Relaxed surfaces of Cr2Mo3O12 (R-3)

Miller indices refer to the conventional cell with roughly a = 9.1 Å, c = 23.2 Å. A slab's termination, or an adsorbate's site, needn't be the most stable one. Unless it was free, the lattice is the bulk crystal's, which may come from another functional.

A (01-12) slab with OH added as an adsorbate (Cr8HMo12O49, net moment 1 μB), relaxed in r2SCAN+U with the first 20 atoms held:
70
Lattice="9.1268 0 0 0 9.4722 0 0 0 27.8528" pbc="T T F"
O 5.453 2.315 6.019
O 8.678 6.557 6.195
O 6.063 6.782 7.322
Mo 5.88 1.663 7.515
Mo 7.764 6.259 7.582
O 5.448 9.393 7.558
O 7.66 1.817 7.764
O 7.827 4.498 7.982
Cr 4.63 7.758 8.075
O 1.206 1.564 8.203
Cr 9.036 3.025 8.218
O 1.422 4.279 8.232
O 3.664 6.07 8.253
O 2.94 8.73 8.317
O 4.962 2.525 8.788
O 8.447 7.181 8.946
Mo 2.012 0.414 9.276
Mo 2.541 5.171 9.27
O 5.087 7.832 9.907
O 8.828 3.018 10.085
O 1.614 6.322 10.227
O 0.826 9.032 10.254
O 3.095 1.271 10.378
O 3.379 4.075 10.377
Cr 4.566 2.543 10.691
Cr 0.009 7.333 10.732
O 5.761 0.981 10.951
O 6.119 3.715 11.009
O 8.25 5.634 11.212
Mo 7.848 3.924 11.276
Mo 5.84 8.72 11.259
O 7.53 8.268 11.379
O 0.819 7.518 12.508
O 4.15 2.528 12.639
O 4.962 8.313 12.728
O 8.324 3.294 12.835
O 1.607 2.562 14.014
Mo 3.311 2.141 14.143
Mo 1.26 6.897 14.078
O 0.872 5.186 14.15
O 2.978 7.135 14.381
O 3.404 0.399 14.476
Cr 9.125 3.473 14.612
Cr 4.555 8.285 14.66
O 6.079 0.016 14.932
O 5.728 6.719 14.905
O 8.313 1.765 15.073
O 7.498 4.483 15.097
O 0.235 7.789 15.25
O 4.033 3.025 15.489
Mo 7.125 0.907 16.041
Mo 6.543 5.627 16.024
O 0.641 3.612 16.423
O 4.213 8.277 16.58
O 6.164 2.056 16.957
O 5.376 4.728 17.002
O 7.639 6.528 17.085
Cr 0.039 7.769 17.113
O 7.912 9.248 17.157
O 1.24 6.296 17.37
Cr 4.56 3.053 17.498
O 1.47 8.955 17.516
O 3.591 1.489 17.604
Mo 1.336 4.538 17.774
Mo 3.229 9.19 17.76
O 3.044 4.054 18.04
O 5.201 3.091 19.128
O 0.437 4.231 19.171
O 3.659 8.66 19.3
H 4.641 3.625 19.711

A (01-12) slab with OH added as an adsorbate (Cr8HMo12O49, net moment 1 μB), relaxed in r2SCAN+U with the first 20 atoms held:
70
Lattice="9.1268 0 0 0 9.4722 0 0 0 27.8528" pbc="T T F"
O 5.453 2.315 6.019
O 8.678 6.557 6.195
O 6.063 6.782 7.322
Mo 5.88 1.663 7.515
Mo 7.764 6.259 7.582
O 5.448 9.393 7.558
O 7.66 1.817 7.764
O 7.827 4.498 7.982
Cr 4.63 7.758 8.075
O 1.206 1.564 8.203
Cr 9.036 3.025 8.218
O 1.422 4.279 8.232
O 3.664 6.07 8.253
O 2.94 8.73 8.317
O 4.962 2.525 8.788
O 8.447 7.181 8.946
Mo 2.012 0.414 9.276
Mo 2.541 5.171 9.27
O 5.087 7.832 9.907
O 8.828 3.018 10.085
O 1.614 6.323 10.226
O 0.827 9.032 10.255
O 3.096 1.27 10.377
O 3.379 4.075 10.377
Cr 4.567 2.542 10.689
Cr 0.009 7.333 10.732
O 5.765 0.982 10.944
O 6.121 3.714 11.009
O 8.252 5.634 11.212
Mo 7.849 3.924 11.277
Mo 5.84 8.721 11.258
O 7.529 8.266 11.38
O 0.817 7.514 12.509
O 4.155 2.525 12.635
O 4.962 8.328 12.731
O 8.325 3.296 12.837
O 1.609 2.566 14.01
Mo 3.316 2.151 14.142
Mo 1.258 6.903 14.082
O 0.88 5.189 14.159
O 2.974 7.154 14.385
O 3.417 0.412 14.491
Cr 0.002 3.476 14.612
Cr 4.558 8.294 14.666
O 6.086 0.017 14.945
O 5.723 6.72 14.901
O 8.314 1.771 15.076
O 7.505 4.491 15.098
O 0.226 7.796 15.249
O 4.041 3.051 15.472
Mo 7.127 0.917 16.05
Mo 6.543 5.633 16.021
O 0.642 3.607 16.424
O 4.224 8.278 16.589
O 6.163 2.065 16.966
O 5.38 4.731 17.002
O 7.632 6.542 17.082
Cr 0.036 7.776 17.112
O 7.919 9.262 17.167
O 1.23 6.298 17.361
Cr 4.556 3.065 17.495
O 1.475 8.953 17.512
O 3.575 1.508 17.557
Mo 3.232 9.208 17.748
Mo 1.329 4.543 17.771
O 3.039 4.069 18.04
O 5.161 3.084 19.135
O 0.432 4.237 19.17
O 3.665 8.718 19.301
H 4.554 3.578 19.708

A (01-12) slab with O added as an adsorbate (Cr8Mo12O49), relaxed in r2SCAN+U with the first 20 atoms held:
69
Lattice="9.1268 0 0 0 9.4722 0 0 0 27.8528" pbc="T T F"
O 5.453 2.315 6.019
O 8.678 6.557 6.195
O 6.063 6.782 7.322
Mo 5.88 1.663 7.515
Mo 7.764 6.259 7.582
O 5.448 9.393 7.558
O 7.66 1.817 7.764
O 7.827 4.498 7.982
Cr 4.63 7.758 8.075
O 1.206 1.564 8.203
Cr 9.036 3.025 8.218
O 1.422 4.279 8.232
O 3.664 6.07 8.253
O 2.94 8.73 8.317
O 4.962 2.525 8.788
O 8.447 7.181 8.946
Mo 2.012 0.414 9.276
Mo 2.541 5.171 9.27
O 5.087 7.832 9.907
O 8.828 3.018 10.085
O 1.616 6.321 10.227
O 0.829 9.033 10.254
O 3.094 1.271 10.379
O 3.379 4.073 10.375
Cr 4.563 2.542 10.68
Cr 0.014 7.333 10.736
O 5.748 0.975 10.966
O 6.113 3.713 11.005
O 8.243 5.636 11.206
Mo 7.843 3.927 11.273
Mo 5.842 8.713 11.265
O 7.535 8.278 11.363
O 0.816 7.52 12.503
O 4.112 2.524 12.62
O 8.305 3.306 12.838
O 5.008 8.293 12.76
O 1.581 2.579 14.01
Mo 3.262 2.099 14.098
Mo 1.262 6.91 14.083
O 0.835 5.202 14.153
O 3.007 7.1 14.345
O 3.3 0.353 14.362
Cr 9.088 3.511 14.623
Cr 4.514 8.295 14.667
O 5.933 0.141 15.004
O 8.265 1.803 15.082
O 7.464 4.516 15.101
O 5.744 6.815 15.066
O 0.292 7.827 15.246
O 4.04 2.928 15.478
Mo 7.087 0.953 16.072
Mo 6.587 5.662 16.107
O 0.63 3.649 16.423
O 4.029 8.331 16.583
O 6.206 2.11 17.089
O 5.445 4.757 17.11
O 7.884 9.239 17.088
O 1.412 6.348 17.207
O 7.742 6.483 17.161
Cr 0.072 7.772 17.218
Cr 4.517 3.072 17.296
Mo 1.38 4.621 17.724
O 3.718 1.397 17.866
O 3.051 4.005 18.022
O 1.396 9.073 17.958
Mo 3.326 9.146 17.98
O 0.642 8.326 18.944
O 0.46 4.463 19.128
O 3.992 8.508 19.379

A (01-12) slab with O added as an adsorbate (Cr8Mo12O49, net moment 2 μB), relaxed in r2SCAN+U with the first 20 atoms held:
69
Lattice="9.1268 0 0 0 9.4722 0 0 0 27.8528" pbc="T T F"
O 5.453 2.315 6.019
O 8.678 6.557 6.195
O 6.063 6.782 7.322
Mo 5.88 1.663 7.515
Mo 7.764 6.259 7.582
O 5.448 9.393 7.558
O 7.66 1.817 7.764
O 7.827 4.498 7.982
Cr 4.63 7.758 8.075
O 1.206 1.564 8.203
Cr 9.036 3.025 8.218
O 1.422 4.279 8.232
O 3.664 6.07 8.253
O 2.94 8.73 8.317
O 4.962 2.525 8.788
O 8.447 7.181 8.946
Mo 2.012 0.414 9.276
Mo 2.541 5.171 9.27
O 5.087 7.832 9.907
O 8.828 3.018 10.085
O 1.614 6.322 10.229
O 0.828 9.031 10.257
O 3.093 1.272 10.375
O 3.382 4.077 10.372
Cr 4.564 2.543 10.691
Cr 0.01 7.333 10.73
O 5.746 0.969 10.974
O 6.127 3.709 11.008
O 8.251 5.634 11.211
Mo 7.852 3.924 11.28
Mo 5.836 8.707 11.27
O 7.53 8.266 11.376
O 0.817 7.515 12.513
O 4.134 2.554 12.608
O 4.977 8.278 12.747
O 8.327 3.303 12.846
O 1.586 2.57 14.039
Mo 3.31 2.159 14.124
Mo 1.248 6.918 14.093
O 0.875 5.203 14.179
O 2.96 7.167 14.416
O 3.431 0.408 14.456
Cr 0 3.491 14.616
Cr 4.547 8.301 14.679
O 6.101 0.004 14.941
O 5.669 6.695 14.999
O 8.272 1.805 15.11
O 7.505 4.517 15.106
O 0.213 7.822 15.252
O 4.064 3.037 15.415
Mo 7.094 0.927 16.061
Mo 6.552 5.621 16.077
O 0.619 3.633 16.448
O 4.214 8.355 16.608
O 6.089 2.053 16.986
O 5.479 4.668 17.121
O 7.657 6.554 17.098
Cr 0.042 7.808 17.114
O 7.904 9.284 17.175
O 1.247 6.325 17.351
O 1.465 9.003 17.515
O 3.576 1.564 17.662
Cr 4.63 3.078 17.742
Mo 1.379 4.573 17.744
Mo 3.221 9.256 17.783
O 3.121 4.105 17.896
O 5.139 3.051 19.191
O 0.561 4.252 19.183
O 3.637 8.706 19.319

A (01-12) slab with O2H added as an adsorbate (Cr8HMo12O50, net moment 1 μB), relaxed in r2SCAN+U with the first 20 atoms held:
71
Lattice="9.1268 0 0 0 9.4722 0 0 0 27.8528" pbc="T T F"
O 5.453 2.315 6.019
O 8.678 6.557 6.195
O 6.063 6.782 7.322
Mo 5.88 1.663 7.515
Mo 7.764 6.259 7.582
O 5.448 9.393 7.558
O 7.66 1.817 7.764
O 7.827 4.498 7.982
Cr 4.63 7.758 8.075
O 1.206 1.564 8.203
Cr 9.036 3.025 8.218
O 1.422 4.279 8.232
O 3.664 6.07 8.253
O 2.94 8.73 8.317
O 4.962 2.525 8.788
O 8.447 7.181 8.946
Mo 2.012 0.414 9.276
Mo 2.541 5.171 9.27
O 5.087 7.832 9.907
O 8.828 3.018 10.085
O 1.615 6.323 10.226
O 0.827 9.032 10.254
O 3.095 1.27 10.38
O 3.377 4.074 10.377
Cr 4.566 2.543 10.689
Cr 0.011 7.334 10.731
O 5.761 0.984 10.951
O 6.117 3.72 10.998
O 8.251 5.635 11.208
Mo 7.844 3.927 11.273
Mo 5.844 8.721 11.256
O 7.536 8.271 11.373
O 0.824 7.516 12.506
O 4.154 2.532 12.642
O 4.98 8.312 12.73
O 8.302 3.302 12.84
O 1.589 2.545 13.963
Mo 3.289 2.124 14.125
O 0.876 5.184 14.147
Mo 1.27 6.896 14.075
O 3.391 0.385 14.438
O 2.993 7.121 14.366
Cr 9.126 3.475 14.601
Cr 4.561 8.282 14.665
O 6.06 0.049 14.947
O 5.764 6.745 14.914
O 8.322 1.767 15.071
O 7.523 4.483 15.141
O 0.258 7.797 15.25
O 3.977 3.005 15.503
Mo 7.128 0.924 16.045
Mo 6.568 5.653 16.046
O 0.719 3.59 16.397
O 4.201 8.264 16.568
O 6.189 2.091 16.97
O 5.4 4.79 17.037
O 7.664 6.552 17.111
Cr 0.056 7.789 17.114
O 7.918 9.261 17.151
O 1.256 6.289 17.332
Cr 4.549 3.06 17.401
O 1.469 8.96 17.553
O 3.632 1.416 17.722
Mo 1.329 4.547 17.759
Mo 3.245 9.143 17.804
O 3.044 4.066 18.152
O 0.365 4.275 19.117
O 5.251 3.128 19.213
O 3.668 8.526 19.319
H 3.772 4.148 19.542
O 4.578 3.847 20.093

A (01-12) slab with O2H added as an adsorbate (Cr8HMo12O50, net moment 1 μB), relaxed in r2SCAN+U with the first 20 atoms held:
71
Lattice="9.1268 0 0 0 9.4722 0 0 0 27.8528" pbc="T T F"
O 5.453 2.315 6.019
O 8.678 6.557 6.195
O 6.063 6.782 7.322
Mo 5.88 1.663 7.515
Mo 7.764 6.259 7.582
O 5.448 9.393 7.558
O 7.66 1.817 7.764
O 7.827 4.498 7.982
Cr 4.63 7.758 8.075
O 1.206 1.564 8.203
Cr 9.036 3.025 8.218
O 1.422 4.279 8.232
O 3.664 6.07 8.253
O 2.94 8.73 8.317
O 4.962 2.525 8.788
O 8.447 7.181 8.946
Mo 2.012 0.414 9.276
Mo 2.541 5.171 9.27
O 5.087 7.832 9.907
O 8.828 3.018 10.085
O 1.614 6.322 10.226
O 0.827 9.032 10.254
O 3.095 1.27 10.38
O 3.376 4.074 10.378
Cr 4.563 2.543 10.692
Cr 0.009 7.334 10.732
O 5.762 0.987 10.948
O 6.113 3.719 11.005
O 8.248 5.637 11.207
Mo 7.843 3.928 11.27
Mo 5.842 8.725 11.256
O 7.532 8.271 11.376
O 0.818 7.516 12.508
O 4.135 2.528 12.649
O 4.969 8.328 12.727
O 8.315 3.301 12.83
O 1.586 2.578 14.012
Mo 3.277 2.119 14.136
Mo 1.269 6.903 14.079
O 0.853 5.198 14.166
O 3.34 0.373 14.424
O 2.997 7.105 14.352
Cr 9.096 3.491 14.61
Cr 4.537 8.295 14.658
O 5.756 6.776 14.903
O 6.017 0.079 14.951
O 8.298 1.769 15.048
O 7.47 4.495 15.076
O 0.282 7.825 15.259
O 3.993 2.954 15.526
Mo 7.112 0.936 16.037
Mo 6.552 5.663 16.016
O 0.57 3.637 16.434
O 4.168 8.27 16.563
O 6.191 2.116 16.965
O 5.371 4.792 16.989
O 7.67 6.539 17.081
Cr 0.062 7.795 17.12
O 7.904 9.265 17.137
Cr 4.548 3.075 17.425
O 1.255 6.308 17.377
O 1.465 8.984 17.588
O 3.697 1.405 17.779
Mo 1.294 4.549 17.78
Mo 3.247 9.143 17.825
O 2.978 4 18.005
O 5.22 3.297 19.191
O 6.55 3.525 19.205
O 0.385 4.264 19.189
O 3.677 8.498 19.327
H 6.74 3.708 20.146

A (01-12) slab with O2H added as an adsorbate (Cr8HMo12O50, net moment 1 μB), relaxed in r2SCAN+U with the first 20 atoms held:
71
Lattice="9.1268 0 0 0 9.4722 0 0 0 27.8528" pbc="T T F"
O 5.453 2.315 6.019
O 8.678 6.557 6.195
O 6.063 6.782 7.322
Mo 5.88 1.663 7.515
Mo 7.764 6.259 7.582
O 5.448 9.393 7.558
O 7.66 1.817 7.764
O 7.827 4.498 7.982
Cr 4.63 7.758 8.075
O 1.206 1.564 8.203
Cr 9.036 3.025 8.218
O 1.422 4.279 8.232
O 3.664 6.07 8.253
O 2.94 8.73 8.317
O 4.962 2.525 8.788
O 8.447 7.181 8.946
Mo 2.012 0.414 9.276
Mo 2.541 5.171 9.27
O 5.087 7.832 9.907
O 8.828 3.018 10.085
O 1.615 6.322 10.228
O 0.827 9.032 10.254
O 3.094 1.27 10.381
O 3.376 4.073 10.377
Cr 4.565 2.543 10.691
Cr 0.011 7.334 10.733
O 5.758 0.984 10.954
O 6.113 3.722 10.996
O 8.249 5.636 11.209
Mo 7.841 3.928 11.269
Mo 5.843 8.721 11.255
O 7.535 8.272 11.375
O 0.816 7.52 12.512
O 4.156 2.535 12.652
O 4.968 8.303 12.719
O 8.301 3.298 12.831
O 1.587 2.539 13.963
Mo 3.285 2.115 14.129
O 0.879 5.176 14.137
Mo 1.276 6.886 14.073
O 3.392 0.374 14.429
O 2.999 7.106 14.358
Cr 9.122 3.471 14.595
Cr 4.561 8.271 14.653
O 6.086 0.008 14.911
O 5.75 6.726 14.892
O 8.329 1.75 15.04
O 7.513 4.481 15.113
O 0.287 7.776 15.274
O 3.955 2.972 15.528
Mo 7.137 0.902 16.009
Mo 6.561 5.643 16.026
O 0.655 3.605 16.4
O 4.211 8.269 16.561
O 6.167 2.078 16.886
O 5.389 4.767 17.005
O 7.648 6.551 17.093
Cr 0.066 7.771 17.136
O 7.932 9.265 17.143
Cr 4.555 3.058 17.415
O 1.219 6.264 17.439
O 1.491 8.938 17.586
O 3.678 1.397 17.777
Mo 1.313 4.497 17.789
Mo 3.27 9.127 17.823
O 3.013 4.005 18.032
O 6.6 3.509 19.131
O 5.298 3.165 19.17
O 0.385 4.134 19.169
O 3.712 8.493 19.326
H 6.873 3.51 20.068

A (01-12) slab with O2H added as an adsorbate (Cr8HMo12O50, net moment 1 μB), relaxed in r2SCAN+U with the first 20 atoms held:
71
Lattice="9.1268 0 0 0 9.4722 0 0 0 27.8528" pbc="T T F"
O 5.453 2.315 6.019
O 8.678 6.557 6.195
O 6.063 6.782 7.322
Mo 5.88 1.663 7.515
Mo 7.764 6.259 7.582
O 5.448 9.393 7.558
O 7.66 1.817 7.764
O 7.827 4.498 7.982
Cr 4.63 7.758 8.075
O 1.206 1.564 8.203
Cr 9.036 3.025 8.218
O 1.422 4.279 8.232
O 3.664 6.07 8.253
O 2.94 8.73 8.317
O 4.962 2.525 8.788
O 8.447 7.181 8.946
Mo 2.012 0.414 9.276
Mo 2.541 5.171 9.27
O 5.087 7.832 9.907
O 8.828 3.018 10.085
O 1.615 6.323 10.226
O 0.827 9.033 10.254
O 3.094 1.27 10.38
O 3.377 4.073 10.377
Cr 4.566 2.543 10.687
Cr 0.012 7.334 10.731
O 5.759 0.981 10.954
O 6.116 3.723 10.992
O 8.25 5.636 11.207
Mo 7.842 3.929 11.27
Mo 5.845 8.718 11.258
O 7.537 8.271 11.373
O 0.827 7.518 12.506
O 4.156 2.535 12.638
O 4.982 8.302 12.731
O 8.29 3.308 12.842
O 1.583 2.532 13.938
Mo 3.285 2.123 14.114
O 0.885 5.183 14.138
Mo 1.272 6.897 14.075
O 3.408 0.387 14.436
O 2.992 7.129 14.374
Cr 0.006 3.474 14.595
Cr 4.57 8.277 14.668
O 6.087 0.022 14.94
O 5.748 6.721 14.93
O 8.328 1.769 15.065
O 7.543 4.488 15.158
O 0.257 7.796 15.25
O 3.957 3.013 15.492
Mo 7.14 0.916 16.038
Mo 6.58 5.651 16.064
O 0.746 3.588 16.384
O 4.219 8.278 16.573
O 6.184 2.08 16.946
O 5.44 4.771 17.077
O 7.669 6.571 17.114
Cr 0.07 7.797 17.116
O 7.941 9.275 17.161
O 1.264 6.288 17.327
Cr 4.544 3.057 17.367
O 1.489 8.963 17.55
O 3.666 1.41 17.79
Mo 1.339 4.546 17.752
Mo 3.263 9.138 17.822
O 3.052 4.064 18.156
O 0.364 4.269 19.1
O 5.266 3.111 19.308
O 3.667 8.485 19.327
H 3.721 4.069 19.539
O 4.503 3.775 20.144

A (01-12) slab with O2H added as an adsorbate (Cr8HMo12O50, net moment 1 μB), relaxed in r2SCAN+U with the first 20 atoms held:
71
Lattice="9.1268 0 0 0 9.4722 0 0 0 27.8528" pbc="T T F"
O 5.453 2.315 6.019
O 8.678 6.557 6.195
O 6.063 6.782 7.322
Mo 5.88 1.663 7.515
Mo 7.764 6.259 7.582
O 5.448 9.393 7.558
O 7.66 1.817 7.764
O 7.827 4.498 7.982
Cr 4.63 7.758 8.075
O 1.206 1.564 8.203
Cr 9.036 3.025 8.218
O 1.422 4.279 8.232
O 3.664 6.07 8.253
O 2.94 8.73 8.317
O 4.962 2.525 8.788
O 8.447 7.181 8.946
Mo 2.012 0.414 9.276
Mo 2.541 5.171 9.27
O 5.087 7.832 9.907
O 8.828 3.018 10.085
O 1.615 6.322 10.227
O 0.829 9.031 10.256
O 3.095 1.27 10.379
O 3.377 4.073 10.377
Cr 4.566 2.542 10.687
Cr 0.011 7.333 10.731
O 5.762 0.984 10.948
O 6.115 3.721 10.995
O 8.247 5.636 11.204
Mo 7.842 3.928 11.27
Mo 5.845 8.721 11.256
O 7.536 8.272 11.371
O 0.811 7.506 12.512
O 4.157 2.528 12.64
O 4.981 8.314 12.729
O 8.297 3.308 12.84
O 1.591 2.53 13.953
Mo 3.295 2.125 14.124
Mo 1.266 6.89 14.08
O 0.879 5.177 14.159
O 2.988 7.125 14.356
O 3.421 0.391 14.455
Cr 0.002 3.46 14.599
Cr 4.567 8.265 14.666
O 5.737 6.7 14.897
O 6.091 9.465 14.962
O 8.318 1.753 15.051
O 7.534 4.471 15.16
O 0.269 7.802 15.26
O 3.979 3.031 15.488
Mo 7.142 0.906 16.044
Mo 6.561 5.639 16.046
O 0.726 3.547 16.392
O 4.206 8.232 16.57
O 6.183 2.073 16.948
O 5.413 4.772 17.058
O 7.642 6.574 17.095
Cr 0.059 7.774 17.124
O 7.956 9.277 17.169
O 1.232 6.247 17.322
Cr 4.547 3.046 17.389
O 1.488 8.896 17.618
O 3.609 1.403 17.658
Mo 1.323 4.51 17.756
Mo 3.266 9.126 17.807
O 3.04 4.04 18.154
O 0.354 4.233 19.109
O 5.229 3.049 19.206
O 3.748 8.57 19.328
H 3.712 3.996 19.581
O 4.516 3.677 20.123

A (01-12) slab with OH added as an adsorbate (Cr8HMo12O49, net moment 1 μB), relaxed in r2SCAN+U with the first 20 atoms held:
70
Lattice="9.1268 0 0 0 9.4722 0 0 0 27.8528" pbc="T T F"
O 5.453 2.315 6.019
O 8.678 6.557 6.195
O 6.063 6.782 7.322
Mo 5.88 1.663 7.515
Mo 7.764 6.259 7.582
O 5.448 9.393 7.558
O 7.66 1.817 7.764
O 7.827 4.498 7.982
Cr 4.63 7.758 8.075
O 1.206 1.564 8.203
Cr 9.036 3.025 8.218
O 1.422 4.279 8.232
O 3.664 6.07 8.253
O 2.94 8.73 8.317
O 4.962 2.525 8.788
O 8.447 7.181 8.946
Mo 2.012 0.414 9.276
Mo 2.541 5.171 9.27
O 5.087 7.832 9.907
O 8.828 3.018 10.085
O 1.614 6.318 10.231
O 0.831 9.03 10.259
O 3.096 1.274 10.374
O 3.385 4.075 10.371
Cr 4.568 2.542 10.677
Cr 0.009 7.331 10.743
O 5.75 0.976 10.961
O 6.127 3.699 11.028
O 8.248 5.629 11.216
Mo 7.857 3.918 11.288
Mo 5.833 8.714 11.267
O 7.525 8.266 11.378
O 0.79 7.519 12.527
O 4.108 2.538 12.608
O 4.963 8.306 12.742
O 8.356 3.288 12.841
Mo 3.304 2.166 14.12
O 1.611 2.614 14.067
Mo 1.206 6.961 14.132
O 0.812 5.24 14.216
O 2.934 7.219 14.416
O 3.414 0.442 14.475
Cr 9.094 3.515 14.642
Cr 4.552 8.303 14.682
O 6.078 0.052 14.943
O 7.412 4.441 15.036
O 5.681 6.723 14.964
O 8.326 1.789 15.12
O 0.172 7.874 15.253
O 4.098 3.091 15.429
Mo 6.589 5.64 16.025
Mo 7.128 0.921 16.068
O 0.571 3.716 16.48
O 4.25 8.345 16.603
O 7.813 6.514 16.938
O 6.17 2.077 17.007
O 1.439 6.436 17.124
O 5.534 4.771 17.151
O 1.447 9.108 17.242
O 7.897 9.262 17.18
Cr 4.53 3.109 17.261
Cr 0.112 7.85 17.258
Mo 1.405 4.722 17.692
Mo 3.197 9.229 17.74
O 3.648 1.49 17.771
O 3.069 4.115 17.949
O 8.993 7.662 18.982
O 0.547 4.725 19.159
H 0.163 6.801 19.337
O 3.396 8.562 19.273

A (01-12) slab with O added as an adsorbate (Cr8Mo12O49, net moment 2 μB), relaxed in r2SCAN+U with the first 20 atoms held:
69
Lattice="9.1268 0 0 0 9.4722 0 0 0 27.8528" pbc="T T F"
O 5.453 2.315 6.019
O 8.678 6.557 6.195
O 6.063 6.782 7.322
Mo 5.88 1.663 7.515
Mo 7.764 6.259 7.582
O 5.448 9.393 7.558
O 7.66 1.817 7.764
O 7.827 4.498 7.982
Cr 4.63 7.758 8.075
O 1.206 1.564 8.203
Cr 9.036 3.025 8.218
O 1.422 4.279 8.232
O 3.664 6.07 8.253
O 2.94 8.73 8.317
O 4.962 2.525 8.788
O 8.447 7.181 8.946
Mo 2.012 0.414 9.276
Mo 2.541 5.171 9.27
O 5.087 7.832 9.907
O 8.828 3.018 10.085
O 1.616 6.318 10.232
O 0.829 9.033 10.256
O 3.096 1.273 10.375
O 3.384 4.073 10.372
Cr 4.568 2.54 10.674
Cr 0.013 7.334 10.748
O 5.746 0.973 10.969
O 6.122 3.706 11.015
O 8.247 5.629 11.215
Mo 7.851 3.92 11.282
Mo 5.832 8.709 11.27
O 7.523 8.267 11.375
O 0.792 7.529 12.523
O 4.116 2.526 12.608
O 4.967 8.284 12.745
O 8.322 3.291 12.846
O 1.593 2.545 14.016
Mo 3.296 2.14 14.107
O 0.896 5.175 14.138
Mo 1.223 6.919 14.114
O 2.95 7.203 14.444
O 3.425 0.42 14.468
Cr 0.002 3.512 14.612
Cr 4.551 8.282 14.682
O 6.094 0.037 14.913
O 5.72 6.731 15.007
O 8.302 1.806 15.124
O 7.516 4.522 15.092
O 0.185 7.715 15.273
O 4.064 3.076 15.424
Mo 7.133 0.889 16.049
Mo 6.625 5.664 16.08
O 0.665 3.686 16.429
O 4.262 8.348 16.61
O 6.148 2.008 17.002
O 5.552 4.725 17.121
O 7.768 6.54 17.114
O 7.936 9.199 17.127
Cr 4.517 3.08 17.248
O 1.323 6.41 17.313
O 1.426 9.025 17.261
Cr 0.062 7.803 17.506
O 3.588 1.483 17.735
Mo 1.396 4.634 17.741
Mo 3.178 9.21 17.736
O 3.1 4.121 17.964
O 9.037 7.789 19.037
O 0.53 4.36 19.16
O 3.422 8.58 19.276

A (01-12) slab with O2H added as an adsorbate (Cr8HMo12O50, net moment 1 μB), relaxed in r2SCAN+U with the first 20 atoms held:
71
Lattice="9.1268 0 0 0 9.4722 0 0 0 27.8528" pbc="T T F"
O 5.453 2.315 6.019
O 8.678 6.557 6.195
O 6.063 6.782 7.322
Mo 5.88 1.663 7.515
Mo 7.764 6.259 7.582
O 5.448 9.393 7.558
O 7.66 1.817 7.764
O 7.827 4.498 7.982
Cr 4.63 7.758 8.075
O 1.206 1.564 8.203
Cr 9.036 3.025 8.218
O 1.422 4.279 8.232
O 3.664 6.07 8.253
O 2.94 8.73 8.317
O 4.962 2.525 8.788
O 8.447 7.181 8.946
Mo 2.012 0.414 9.276
Mo 2.541 5.171 9.27
O 5.087 7.832 9.907
O 8.828 3.018 10.085
O 1.616 6.318 10.235
O 0.834 9.03 10.262
O 3.097 1.272 10.374
O 3.382 4.072 10.371
Cr 4.568 2.541 10.676
Cr 0.011 7.332 10.744
O 5.757 0.98 10.952
O 6.119 3.71 11.012
O 8.245 5.634 11.209
Mo 7.848 3.924 11.278
Mo 5.84 8.718 11.26
O 7.531 8.271 11.373
O 0.781 7.516 12.541
O 4.119 2.521 12.61
O 4.973 8.308 12.734
O 8.324 3.302 12.839
O 1.589 2.567 14.004
Mo 3.282 2.124 14.101
Mo 1.237 6.925 14.125
O 0.842 5.208 14.203
O 3.389 0.397 14.438
O 2.969 7.154 14.381
Cr 9.102 3.491 14.626
Cr 4.552 8.279 14.67
O 5.695 6.709 14.933
O 6.062 0.042 14.95
O 8.307 1.773 15.078
O 7.463 4.458 15.092
O 0.265 7.831 15.311
O 4.044 3.033 15.438
Mo 6.563 5.636 16.039
Mo 7.127 0.915 16.055
O 0.624 3.622 16.447
O 4.233 8.306 16.581
O 6.183 2.078 16.998
O 7.701 6.543 17.024
O 5.471 4.755 17.117
O 1.345 6.33 17.242
O 7.93 9.261 17.154
Cr 4.511 3.072 17.261
Cr 0.087 7.794 17.26
O 1.507 9.009 17.495
Mo 1.371 4.595 17.738
O 3.688 1.442 17.8
Mo 3.272 9.169 17.819
O 3.06 4.049 18.002
O 8.887 7.574 19.092
O 0.486 4.422 19.174
O 3.664 8.52 19.33
O 0.875 7.477 19.852
H 0.524 7.125 20.689

A (01-12) slab with O2H added as an adsorbate (Cr8HMo12O50, net moment 1 μB), relaxed in r2SCAN+U with the first 20 atoms held:
71
Lattice="9.1268 0 0 0 9.4722 0 0 0 27.8528" pbc="T T F"
O 5.453 2.315 6.019
O 8.678 6.557 6.195
O 6.063 6.782 7.322
Mo 5.88 1.663 7.515
Mo 7.764 6.259 7.582
O 5.448 9.393 7.558
O 7.66 1.817 7.764
O 7.827 4.498 7.982
Cr 4.63 7.758 8.075
O 1.206 1.564 8.203
Cr 9.036 3.025 8.218
O 1.422 4.279 8.232
O 3.664 6.07 8.253
O 2.94 8.73 8.317
O 4.962 2.525 8.788
O 8.447 7.181 8.946
Mo 2.012 0.414 9.276
Mo 2.541 5.171 9.27
O 5.087 7.832 9.907
O 8.828 3.018 10.085
O 1.615 6.322 10.224
O 0.825 9.034 10.252
O 3.091 1.274 10.38
O 3.381 4.075 10.374
Cr 4.564 2.543 10.682
Cr 0.014 7.335 10.736
O 5.741 0.974 10.977
O 6.12 3.713 11.004
O 8.252 5.632 11.214
Mo 7.847 3.924 11.278
Mo 5.839 8.709 11.268
O 7.534 8.27 11.374
O 0.84 7.528 12.498
O 4.112 2.559 12.62
O 4.984 8.273 12.741
O 8.309 3.296 12.844
O 1.573 2.575 14.004
Mo 3.267 2.137 14.101
O 0.87 5.207 14.14
Mo 1.256 6.929 14.088
O 3.363 0.402 14.386
O 2.978 7.169 14.416
Cr 9.099 3.525 14.615
Cr 4.553 8.32 14.679
O 6.029 0.141 14.889
O 5.758 6.805 15.041
O 8.301 1.829 15.135
O 7.477 4.519 15.086
O 0.203 7.807 15.219
O 4.005 3.007 15.478
Mo 7.087 0.95 16.049
Mo 6.603 5.668 16.094
O 0.647 3.726 16.432
O 4.237 8.429 16.583
O 6.145 2.087 17.025
O 5.48 4.761 17.111
O 7.778 6.482 17.138
O 7.845 9.235 17.11
O 1.45 6.426 17.176
Cr 0.082 7.842 17.158
Cr 4.493 3.085 17.298
O 1.467 9.156 17.286
Mo 1.392 4.719 17.696
Mo 3.186 9.24 17.787
O 3.665 1.501 17.924
O 3.036 4.114 18.011
O 0.425 4.703 19.132
O 9.022 7.989 19.221
O 3.386 8.466 19.275
H 9.101 6.085 19.581
O 8.92 6.987 20.058
